Relaxed structures: P6/mmm YCu5(0001) on R-3 YI3(0001)

7 cells of YCu5(0001) on 3 of YI3(0001), with [5-4-10] along [10-10]; the film is strained by −1.6% and −1.6% in the plane and +1.4% along its normal. The learned potential PET-MAD placed the film on the substrate, for up to three pairs of terminations. DFT then relaxed up to 6 Å on each side of the interface, with the rest of the substrate held and the rest of the film rigid, and the same atoms of each slab alone.

The interface (105 Cu, 54 I and 39 Y atoms), relaxed in r2SCAN+rVV10:
198
Lattice="0 13.0037 0 -11.2615 -6.5019 0 0 0 43.2" pbc="T T F"
I -8.8 -2.099 6.519
I -5.048 -0.071 6.521
I -8.682 2.163 6.516
I -1.175 2.163 6.516
I -5.046 4.402 6.519
I -8.802 6.431 6.521
I -1.295 6.431 6.521
I -4.929 8.665 6.516
I -1.293 10.904 6.519
Y -3.76 -2.172 8.272
Y -7.514 -0.004 8.278
Y -0.006 -0.004 8.278
Y -7.514 4.33 8.272
Y -0.006 4.33 8.272
Y -3.76 6.497 8.278
I -10.089 -4.336 10.026
I -6.221 -2.105 10.028
I -9.975 -0.069 10.029
I -2.467 -0.069 10.029
I -6.335 2.166 10.026
I -9.975 4.397 10.028
I -2.468 4.397 10.028
I -6.221 6.433 10.029
I -2.581 8.668 10.026
I -8.791 -2.233 13.479
I -4.932 0.005 13.479
I -8.8 2.228 13.479
I -1.292 2.228 13.479
I -5.037 4.269 13.479
I -8.686 6.507 13.479
I -1.178 6.507 13.479
I -5.046 8.73 13.479
I -1.283 10.77 13.479
Y -7.508 -4.335 15.242
Y -3.754 -2.167 15.225
Y -3.754 2.167 15.242
Y -7.508 4.335 15.225
Y 0 4.335 15.225
Y 0 8.669 15.242
I -9.979 -4.269 16.988
I -6.215 -2.228 16.988
I -10.083 -0.005 16.988
I -2.575 -0.005 16.988
I -6.225 2.233 16.988
I -9.969 4.274 16.988
I -2.461 4.274 16.988
I -6.329 6.496 16.988
I -2.471 8.735 16.988
I -5.043 0.022 20.331
I -8.789 2.137 20.347
I -1.255 2.14 20.33
I -4.977 4.361 20.329
I -1.28 6.549 20.35
I -1.213 10.843 20.349
I -8.738 -2.182 20.364
I -8.76 6.542 20.369
I -5.042 8.664 20.366
Y -3.761 2.172 22.007
Y -11.257 -6.5 22.055
Y -7.512 -4.327 22.105
Y -7.527 -0.003 22.054
Y -3.763 6.523 22.058
Y -0.005 8.676 22.08
I -9.997 0.034 23.832
I -2.492 0.058 23.802
I -6.23 2.137 23.795
I -10.05 4.345 23.831
I -2.566 4.33 23.805
I -2.495 8.651 23.824
I -9.989 -4.414 23.882
I -6.361 -2.14 23.887
I -6.196 6.581 23.887
Cu -11.028 -5.657 26.637
Cu -7.811 -2.859 26.611
Cu -9.432 -1.011 26.636
Cu -7.017 -0.539 26.642
Cu -2.188 0.392 26.587
Cu -11.029 0.852 26.625
Cu -6.2 1.784 26.586
Cu -10.229 3.183 26.614
Cu -2.989 4.562 26.588
Cu -9.405 5.495 26.648
Cu -4.594 6.434 26.634
Cu -8.621 7.821 26.613
Cu -6.205 8.283 26.621
Cu -3.799 8.765 26.646
Cu -1.385 9.21 26.619
Cu -4.603 -0.085 26.672
Cu -1.368 2.711 26.671
Cu -7.808 3.643 26.672
Cu -5.406 4.113 26.67
Cu -0.572 5.025 26.677
Cu -2.998 11.073 26.672
Cu -7.548 -4.254 28.593
Y -10.232 -3.319 28.564
Y -5.393 -2.397 28.566
Cu -8.086 -1.472 28.605
Cu -10.757 -0.53 28.623
Cu -3.235 -0.517 28.62
Cu -5.95 0.41 28.606
Y -8.62 1.319 28.568
Cu -1.12 1.293 28.602
Y -3.793 2.248 28.584
Cu -6.469 3.148 28.619
Cu -9.167 4.094 28.623
Cu -1.678 4.115 28.621
Cu -4.303 5.036 28.602
Y -7.017 5.957 28.562
Cu -9.691 6.898 28.608
Y -2.181 6.89 28.571
Cu -4.869 7.82 28.609
Cu -0.04 8.753 28.591
Cu -2.707 9.667 28.624
Y -0.575 11.534 28.575
Cu -11.032 -5.646 30.621
Cu -7.816 -2.862 30.62
Cu -9.422 -1.005 30.627
Cu -7.009 -0.541 30.62
Cu -4.599 -0.076 30.619
Cu -2.181 0.391 30.638
Cu -11.034 0.858 30.625
Cu -6.205 1.78 30.639
Cu -1.377 2.709 30.62
Cu -10.23 3.173 30.627
Cu -7.814 3.64 30.625
Cu -5.401 4.107 30.618
Cu -2.991 4.569 30.637
Cu -0.576 5.034 30.626
Cu -9.422 5.499 30.627
Cu -4.598 6.426 30.623
Cu -8.618 7.82 30.619
Cu -6.207 8.286 30.617
Cu -3.794 8.749 30.627
Cu -1.375 9.213 30.625
Cu -2.988 11.072 30.627
Y -10.227 -3.326 32.644
Y -5.401 -2.397 32.644
Y -8.619 1.318 32.644
Y -3.792 2.247 32.644
Y -7.01 5.962 32.644
Y -2.183 6.891 32.644
Y -0.575 11.535 32.644
Cu -7.546 -4.255 32.658
Cu -8.083 -1.468 32.657
Cu -10.764 -0.54 32.658
Cu -3.257 -0.539 32.657
Cu -5.937 0.389 32.658
Cu -1.111 1.317 32.658
Cu -6.475 3.176 32.657
Cu -9.155 4.104 32.658
Cu -1.648 4.105 32.657
Cu -4.329 5.033 32.658
Cu -9.692 6.892 32.657
Cu -4.866 7.82 32.657
Cu -0.04 8.749 32.657
Cu -2.72 9.677 32.658
Cu -11.033 -5.647 34.684
Cu -7.817 -2.861 34.684
Cu -9.424 -1.003 34.684
Cu -7.012 -0.539 34.685
Cu -4.598 -0.074 34.684
Cu -2.185 0.389 34.685
Cu -11.035 0.854 34.684
Cu -6.208 1.783 34.684
Cu -1.382 2.712 34.684
Cu -10.229 3.176 34.685
Cu -7.815 3.641 34.684
Cu -5.403 4.105 34.685
Cu -2.989 4.57 34.684
Cu -0.576 5.034 34.685
Cu -9.426 5.499 34.684
Cu -4.599 6.427 34.684
Cu -8.62 7.82 34.685
Cu -6.206 8.285 34.684
Cu -3.794 8.749 34.685
Cu -1.38 9.214 34.684
Cu -2.991 11.072 34.684
Y -10.227 -3.322 36.556
Y -5.401 -2.393 36.556
Y -8.618 1.322 36.556
Y -3.792 2.251 36.556
Y -7.01 5.966 36.556
Y -2.183 6.895 36.556
Y -0.574 11.539 36.556
Cu -7.546 -4.252 36.721
Cu -8.084 -1.467 36.723
Cu -10.763 -0.536 36.721
Cu -3.258 -0.538 36.723
Cu -5.937 0.393 36.721
Cu -1.111 1.321 36.721
Cu -6.475 3.177 36.723
Cu -9.155 4.108 36.721
Cu -1.649 4.106 36.723
Cu -4.328 5.037 36.721
Cu -9.693 6.893 36.723
Cu -4.866 7.822 36.723
Cu -0.04 8.75 36.723
Cu -2.719 9.681 36.721

The strained slab of P6/mmm YCu5(0001) alone (105 Cu and 21 Y atoms), relaxed in r2SCAN+rVV10:
126
Lattice="0 13.0037 0 -11.2615 -6.5019 0 0 0 24" pbc="T T F"
Cu -11.035 -5.649 6.974
Cu -7.817 -2.86 6.974
Cu -9.426 -1.005 6.975
Cu -7.013 -0.538 6.973
Cu -4.599 -0.073 6.974
Cu -2.186 0.39 6.975
Cu -11.038 0.854 6.975
Cu -6.21 1.784 6.974
Cu -1.381 2.712 6.974
Cu -10.23 3.176 6.974
Cu -7.817 3.641 6.974
Cu -5.404 4.106 6.974
Cu -2.991 4.568 6.974
Cu -0.577 5.034 6.975
Cu -9.425 5.5 6.977
Cu -4.6 6.428 6.974
Cu -8.622 7.822 6.974
Cu -6.209 8.284 6.974
Cu -3.796 8.752 6.974
Cu -1.382 9.214 6.974
Cu -2.99 11.073 6.975
Y -10.231 -3.324 8.851
Y -5.4 -2.395 8.851
Cu -5.939 0.391 8.95
Y -8.619 1.32 8.851
Y -3.791 2.248 8.853
Y -7.01 5.962 8.851
Y -2.183 6.891 8.852
Y -0.576 11.538 8.851
Cu -7.548 -4.252 8.95
Cu -8.081 -1.467 8.951
Cu -10.763 -0.537 8.951
Cu -3.257 -0.538 8.95
Cu -1.111 1.319 8.95
Cu -6.474 3.176 8.951
Cu -9.156 4.104 8.95
Cu -1.649 4.106 8.951
Cu -4.33 5.036 8.95
Cu -9.692 6.895 8.951
Cu -4.865 7.822 8.951
Cu -0.039 8.75 8.951
Cu -2.721 9.679 8.95
Cu -11.032 -5.648 10.953
Cu -7.813 -2.863 10.953
Cu -9.422 -1.004 10.953
Cu -7.009 -0.542 10.953
Cu -4.597 -0.078 10.952
Cu -2.184 0.389 10.953
Cu -11.032 0.853 10.953
Cu -6.208 1.78 10.954
Cu -1.382 2.71 10.953
Cu -10.227 3.175 10.953
Cu -7.815 3.639 10.953
Cu -5.402 4.104 10.953
Cu -2.988 4.569 10.953
Cu -0.575 5.033 10.952
Cu -9.425 5.497 10.953
Cu -4.598 6.425 10.953
Cu -8.62 7.821 10.953
Cu -6.207 8.281 10.953
Cu -3.791 8.747 10.953
Cu -1.378 9.214 10.954
Cu -2.988 11.069 10.953
Y -10.226 -3.326 12.948
Y -5.4 -2.397 12.948
Y -8.617 1.319 12.948
Y -3.791 2.247 12.948
Y -7.009 5.963 12.948
Y -2.182 6.891 12.948
Y -0.574 11.536 12.948
Cu -7.545 -4.255 12.962
Cu -8.082 -1.467 12.961
Cu -10.763 -0.54 12.962
Cu -3.256 -0.538 12.961
Cu -5.936 0.389 12.962
Cu -1.11 1.318 12.962
Cu -6.473 3.177 12.961
Cu -9.154 4.104 12.962
Cu -1.647 4.106 12.961
Cu -4.327 5.033 12.962
Cu -9.691 6.892 12.961
Cu -4.865 7.821 12.961
Cu -0.038 8.75 12.961
Cu -2.719 9.678 12.962
Cu -11.032 -5.647 14.988
Cu -7.816 -2.86 14.988
Cu -9.423 -1.003 14.988
Cu -7.011 -0.539 14.989
Cu -4.597 -0.074 14.988
Cu -2.184 0.39 14.989
Cu -11.034 0.855 14.988
Cu -6.207 1.784 14.988
Cu -1.381 2.713 14.988
Cu -10.228 3.176 14.989
Cu -7.814 3.642 14.988
Cu -5.402 4.105 14.989
Cu -2.988 4.571 14.988
Cu -0.575 5.034 14.989
Cu -9.425 5.499 14.988
Cu -4.598 6.428 14.988
Cu -8.619 7.821 14.989
Cu -6.205 8.286 14.988
Cu -3.793 8.749 14.989
Cu -1.379 9.215 14.988
Cu -2.99 11.072 14.988
Y -10.226 -3.321 16.86
Y -5.4 -2.393 16.86
Y -8.617 1.323 16.86
Y -3.791 2.252 16.86
Y -7.008 5.967 16.86
Y -2.182 6.896 16.86
Y -0.573 11.54 16.86
Cu -7.545 -4.251 17.025
Cu -8.083 -1.466 17.027
Cu -10.762 -0.536 17.025
Cu -3.256 -0.537 17.027
Cu -5.936 0.393 17.025
Cu -1.109 1.322 17.025
Cu -6.474 3.178 17.027
Cu -9.153 4.108 17.025
Cu -1.648 4.107 17.027
Cu -4.327 5.037 17.025
Cu -9.692 6.893 17.027
Cu -4.865 7.822 17.027
Cu -0.039 8.751 17.027
Cu -2.718 9.681 17.025

The interface (105 Cu, 54 I and 39 Y atoms), relaxed in r2SCAN+rVV10:
198
Lattice="0 13.0037 0 -11.2615 -6.5019 0 0 0 44.8" pbc="T T F"
I -8.8 -2.099 7.246
I -5.048 -0.071 7.248
I -8.682 2.163 7.243
I -1.175 2.163 7.243
I -5.046 4.402 7.246
I -8.802 6.431 7.248
I -1.295 6.431 7.248
I -4.929 8.665 7.243
I -1.293 10.904 7.246
Y -3.76 -2.172 8.999
Y -7.514 -0.004 9.005
Y -0.006 -0.004 9.005
Y -7.514 4.33 8.999
Y -0.006 4.33 8.999
Y -3.76 6.497 9.005
I -10.089 -4.336 10.753
I -6.221 -2.105 10.755
I -9.975 -0.069 10.756
I -2.467 -0.069 10.756
I -6.335 2.166 10.753
I -9.975 4.397 10.755
I -2.468 4.397 10.755
I -6.221 6.433 10.756
I -2.581 8.668 10.753
I -8.791 -2.233 14.206
I -4.932 0.005 14.206
I -8.8 2.228 14.206
I -1.292 2.228 14.206
I -5.037 4.269 14.206
I -8.686 6.507 14.206
I -1.178 6.507 14.206
I -5.046 8.73 14.206
I -1.283 10.77 14.206
Y -7.508 -4.335 15.969
Y -3.754 -2.167 15.952
Y -3.754 2.167 15.969
Y -7.508 4.335 15.952
Y 0 4.335 15.952
Y 0 8.669 15.969
I -9.979 -4.269 17.715
I -6.215 -2.228 17.715
I -10.083 -0.005 17.715
I -2.575 -0.005 17.715
I -6.225 2.233 17.715
I -9.969 4.274 17.715
I -2.461 4.274 17.715
I -6.329 6.496 17.715
I -2.471 8.735 17.715
I -8.787 2.186 21.009
I -1.252 6.564 21.021
I -1.216 10.838 21.022
I -8.779 -2.134 21.113
I -5.09 0.094 21.085
I -1.239 2.085 21.088
I -4.902 4.433 21.097
I -8.728 6.501 21.135
I -4.977 8.741 21.127
Y -7.497 -4.292 22.774
Y -7.594 0.092 22.789
Y -11.251 2.183 22.753
Y -3.745 2.203 22.764
Y -11.257 6.42 22.792
Y -3.662 6.6 22.808
I -2.581 -0.052 24.471
I -6.267 2.308 24.479
I -2.391 4.341 24.478
I -9.949 -4.504 24.623
I -6.454 -2.067 24.633
I -10.02 0.11 24.611
I -10.071 4.292 24.618
I -2.394 8.671 24.642
I -6.101 6.717 24.654
Cu -5.266 -2.262 27.539
Cu -10.708 -0.42 27.521
Cu -9.021 4.243 27.531
Cu -6.942 6.079 27.537
Cu -2.651 9.874 27.532
Cu -7.469 -4.113 27.589
Cu -10.131 -3.156 27.552
Cu -5.848 0.534 27.573
Cu -8.501 1.477 27.568
Cu -1.034 1.465 27.584
Y -11.209 2.399 27.622
Cu -3.693 2.386 27.589
Cu -4.233 5.171 27.579
Cu -2.073 6.993 27.552
Cu -0.515 11.686 27.569
Y -7.972 -1.327 27.658
Y -3.159 -0.376 27.687
Y -6.368 3.298 27.69
Y -1.572 4.24 27.688
Y -9.617 7.053 27.679
Y -4.777 7.942 27.655
Cu -9.605 0.531 29.544
Cu -10.399 4.709 29.547
Cu -2.361 8.432 29.539
Cu -11.204 -4.105 29.576
Cu -8.8 -3.643 29.579
Cu -6.376 -3.179 29.563
Cu -10.405 -1.781 29.567
Cu -5.574 -0.867 29.57
Cu -0.746 0.068 29.589
Cu -7.19 0.991 29.583
Cu -4.776 1.462 29.592
Cu -2.359 1.926 29.599
Cu -8.805 2.857 29.572
Cu -3.968 3.786 29.595
Cu -7.995 5.178 29.564
Cu -5.585 5.643 29.566
Cu -3.164 6.113 29.579
Cu -0.742 6.583 29.564
Cu -7.182 7.494 29.57
Cu -3.969 10.278 29.572
Cu -1.554 10.74 29.57
Cu -7.452 -4.107 31.591
Cu -10.141 -3.176 31.598
Cu -5.305 -2.259 31.597
Y -7.989 -1.329 31.594
Cu -10.667 -0.386 31.593
Y -3.154 -0.402 31.594
Cu -5.843 0.526 31.601
Cu -8.536 1.449 31.591
Cu -1.017 1.475 31.605
Y -11.206 2.392 31.58
Cu -3.7 2.385 31.61
Y -6.393 3.31 31.596
Cu -9.071 4.262 31.593
Y -1.561 4.263 31.595
Cu -4.252 5.182 31.598
Cu -6.92 6.094 31.596
Y -9.597 7.045 31.601
Cu -2.089 7.047 31.59
Y -4.777 7.96 31.593
Cu -2.629 9.813 31.593
Cu -0.467 11.671 31.593
Cu -11.208 -4.111 33.622
Cu -8.795 -3.646 33.622
Cu -6.382 -3.182 33.622
Cu -10.405 -1.79 33.622
Cu -5.579 -0.861 33.622
Cu -0.753 0.068 33.622
Cu -9.6 0.533 33.622
Cu -7.186 0.998 33.622
Cu -4.773 1.462 33.622
Cu -2.36 1.927 33.622
Cu -8.796 2.855 33.622
Cu -3.97 3.783 33.622
Cu -10.403 4.713 33.622
Cu -7.991 5.178 33.622
Cu -5.577 5.642 33.622
Cu -3.164 6.106 33.622
Cu -0.751 6.571 33.622
Cu -7.188 7.499 33.622
Cu -2.361 8.428 33.622
Cu -3.968 10.286 33.622
Cu -1.556 10.751 33.622
Cu -7.458 -4.114 35.629
Cu -10.138 -3.181 35.626
Cu -5.311 -2.252 35.626
Cu -10.676 -0.398 35.629
Cu -5.849 0.53 35.629
Cu -8.529 1.463 35.626
Cu -1.023 1.459 35.629
Cu -3.703 2.392 35.626
Cu -9.067 4.246 35.629
Cu -4.24 5.175 35.629
Cu -6.92 6.107 35.626
Cu -2.094 7.036 35.626
Cu -2.632 9.819 35.629
Cu -0.485 11.68 35.626
Y -7.993 -1.326 35.714
Y -3.167 -0.397 35.714
Y -11.21 2.389 35.714
Y -6.384 3.318 35.714
Y -1.558 4.247 35.714
Y -9.602 7.034 35.714
Y -4.775 7.962 35.714
Cu -11.206 -4.112 37.602
Cu -8.795 -3.642 37.603
Cu -6.38 -3.184 37.602
Cu -10.406 -1.788 37.604
Cu -5.58 -0.859 37.604
Cu -0.754 0.07 37.604
Cu -9.597 0.532 37.602
Cu -7.186 1.002 37.603
Cu -4.771 1.461 37.602
Cu -2.36 1.931 37.603
Cu -8.797 2.856 37.604
Cu -3.971 3.785 37.604
Cu -10.404 4.717 37.603
Cu -7.988 5.176 37.602
Cu -5.578 5.646 37.603
Cu -3.162 6.105 37.602
Cu -0.751 6.575 37.603
Cu -7.189 7.501 37.604
Cu -2.362 8.43 37.604
Cu -3.969 10.29 37.603
Cu -1.553 10.749 37.602

The strained slab of P6/mmm YCu5(0001) alone (105 Cu and 21 Y atoms), relaxed in r2SCAN+rVV10:
126
Lattice="0 13.0037 0 -11.2615 -6.5019 0 0 0 24" pbc="T T F"
Cu -7.453 -4.106 6.976
Cu -10.121 -3.176 6.976
Cu -5.295 -2.246 6.976
Cu -10.671 -0.391 6.976
Cu -5.844 0.537 6.976
Cu -8.512 1.469 6.976
Cu -1.017 1.467 6.976
Cu -3.686 2.397 6.975
Cu -9.061 4.253 6.976
Cu -4.235 5.183 6.976
Cu -6.904 6.113 6.976
Cu -2.077 7.042 6.976
Cu -2.626 9.826 6.976
Cu -0.469 11.686 6.976
Y -7.984 -1.318 7.094
Y -3.156 -0.39 7.094
Y -11.2 2.397 7.093
Y -6.373 3.326 7.095
Y -1.547 4.254 7.094
Y -9.591 7.041 7.094
Y -4.765 7.97 7.094
Cu -11.2 -4.106 8.997
Cu -8.787 -3.642 9.001
Cu -6.374 -3.177 8.997
Cu -10.396 -1.784 9.004
Cu -5.57 -0.855 9.004
Cu -0.744 0.074 9.004
Cu -9.591 0.538 8.996
Cu -7.178 1.003 9.001
Cu -4.765 1.468 8.997
Cu -2.352 1.932 9.001
Cu -8.787 2.86 9.004
Cu -3.961 3.79 9.004
Cu -10.396 4.718 9.001
Cu -7.983 5.183 8.997
Cu -5.57 5.647 9.001
Cu -3.157 6.112 8.997
Cu -0.743 6.576 9.001
Cu -7.178 7.505 9.004
Cu -2.352 8.434 9.004
Cu -3.961 10.291 9
Cu -1.548 10.756 8.997
Cu -7.449 -4.1 11.03
Cu -10.125 -3.183 11.03
Cu -5.299 -2.254 11.03
Y -7.983 -1.32 10.993
Cu -10.666 -0.385 11.03
Y -3.156 -0.391 10.995
Cu -5.839 0.543 11.03
Cu -8.517 1.461 11.03
Cu -1.013 1.472 11.029
Y -11.201 2.395 10.994
Cu -3.69 2.39 11.029
Y -6.374 3.324 10.994
Cu -9.057 4.259 11.03
Y -1.547 4.253 10.995
Cu -4.231 5.188 11.03
Cu -6.908 6.105 11.03
Y -9.592 7.04 10.994
Cu -2.082 7.034 11.03
Y -4.766 7.969 10.993
Cu -2.622 9.832 11.03
Cu -0.472 11.679 11.029
Cu -11.2 -4.106 13.045
Cu -8.786 -3.642 13.045
Cu -6.373 -3.177 13.045
Cu -10.396 -1.785 13.045
Cu -5.57 -0.856 13.045
Cu -0.744 0.073 13.045
Cu -9.591 0.538 13.045
Cu -7.177 1.003 13.045
Cu -4.764 1.467 13.045
Cu -2.351 1.932 13.045
Cu -8.788 2.859 13.045
Cu -3.961 3.788 13.045
Cu -10.395 4.718 13.045
Cu -7.982 5.182 13.045
Cu -5.568 5.647 13.045
Cu -3.156 6.111 13.045
Cu -0.742 6.576 13.045
Cu -7.179 7.503 13.045
Cu -2.353 8.432 13.045
Cu -3.959 10.291 13.045
Cu -1.547 10.755 13.045
Cu -10.129 -3.176 15.049
Cu -5.303 -2.248 15.049
Cu -8.52 1.468 15.049
Cu -3.694 2.397 15.049
Cu -6.911 6.112 15.049
Cu -2.085 7.041 15.049
Cu -0.476 11.685 15.049
Cu -7.449 -4.109 15.052
Y -7.984 -1.321 15.137
Cu -10.667 -0.394 15.052
Y -3.158 -0.393 15.137
Cu -5.84 0.535 15.052
Cu -1.014 1.464 15.052
Y -11.202 2.394 15.137
Y -6.375 3.323 15.137
Cu -9.058 4.25 15.052
Y -1.549 4.252 15.137
Cu -4.232 5.179 15.052
Y -9.593 7.038 15.137
Y -4.766 7.967 15.137
Cu -2.623 9.824 15.052
Cu -11.197 -4.108 17.025
Cu -8.786 -3.638 17.026
Cu -6.371 -3.179 17.025
Cu -10.397 -1.783 17.027
Cu -5.571 -0.854 17.027
Cu -0.745 0.075 17.027
Cu -9.588 0.536 17.025
Cu -7.178 1.006 17.026
Cu -4.762 1.465 17.025
Cu -2.351 1.935 17.026
Cu -8.789 2.861 17.027
Cu -3.962 3.79 17.027
Cu -10.395 4.722 17.026
Cu -7.98 5.181 17.025
Cu -5.569 5.651 17.026
Cu -3.153 6.109 17.025
Cu -0.742 6.58 17.026
Cu -7.18 7.505 17.027
Cu -2.353 8.434 17.027
Cu -3.96 10.295 17.026
Cu -1.544 10.754 17.025
